Computed properties of AgY2AsTe2 (I-4m2)

AgY2AsTe2 was built from AgIn2AsTe2 (I-4m2; itself a constructed crystal) by replacing In by Y.

Method
We optimised the atoms and lattice with plane-wave r2SCAN in our DFT code, keeping the symmetry. For comparison we relaxed it with the hybrid HSE06 (our DFT code) and PBEsol (our DFT code).

Computing times, on virtual CPUs of a shared AMD EPYC server
Method | k-points | One run
r2SCAN (our DFT code) | 9×9×9 | 3 min on 1 CPU
PBEsol (our DFT code) | 9×9×9 | 92 s on 1 CPU
mBEEF (VASP) | 9×9×9 | not given
r2SCAN+SOC (our DFT code) | 9×9×9 | 2.3 min on 2 CPUs
HSE06 (our DFT code) | 9×9×9 | 76 s on 16 CPUs
One run is the wall time to compute the 6-atom cell from scratch, at fixed geometry with those k-points, plus any analysis of its bands, orbitals and charges, which differs between methods.

Spin-orbit coupling is left out of the properties listed below, though the crystal holds Te.

Structure
The crystal is tetragonal (I-4m2). Its primitive cell in POSCAR format:
AgY2AsTe2
1.0
0 -4.7169 0
-4.7169 0 0
2.3584 -2.3584 -9.6637
As Ag Y Te
1 1 2 2
Direct
0.25 0.25 0.5
0 0 0
0.3287 0.6713 0.3425
0.6713 0.3287 0.6575
0.5801 0.9199 0.8398
0.9199 0.5801 0.1602

Stability
At 0 K, r2SCAN finds no imaginary vibration at the zone centre, though the machine-learned potential PET-MAD-S 1.6 finds a vibration that is very soft or unstable.

Properties
Property | Method and value
Band gap (eV) | r2SCAN gives 1.00, HSE06 gives 1.43, PBEsol gives 0.64
Formation energy (eV/atom) | r2SCAN gives −1.032, HSE06 gives −1.047, PBEsol gives −0.767
Volume per atom (Å³) | r2SCAN gives 35.83, HSE06 gives 36.02, PBEsol gives 34.45
Bulk modulus (GPa) | PBEsol gives 45
Harmonic-mean electron mass (m_e) | r2SCAN gives 1.161, HSE06 gives 1.063, PBEsol gives 1.158
Harmonic-mean hole mass (m_e) | r2SCAN gives 0.69, HSE06 gives 0.68, PBEsol gives 0.60

In r2SCAN the gap is indirect; the valence edge is mainly Te p; the conduction edge is mainly Y d.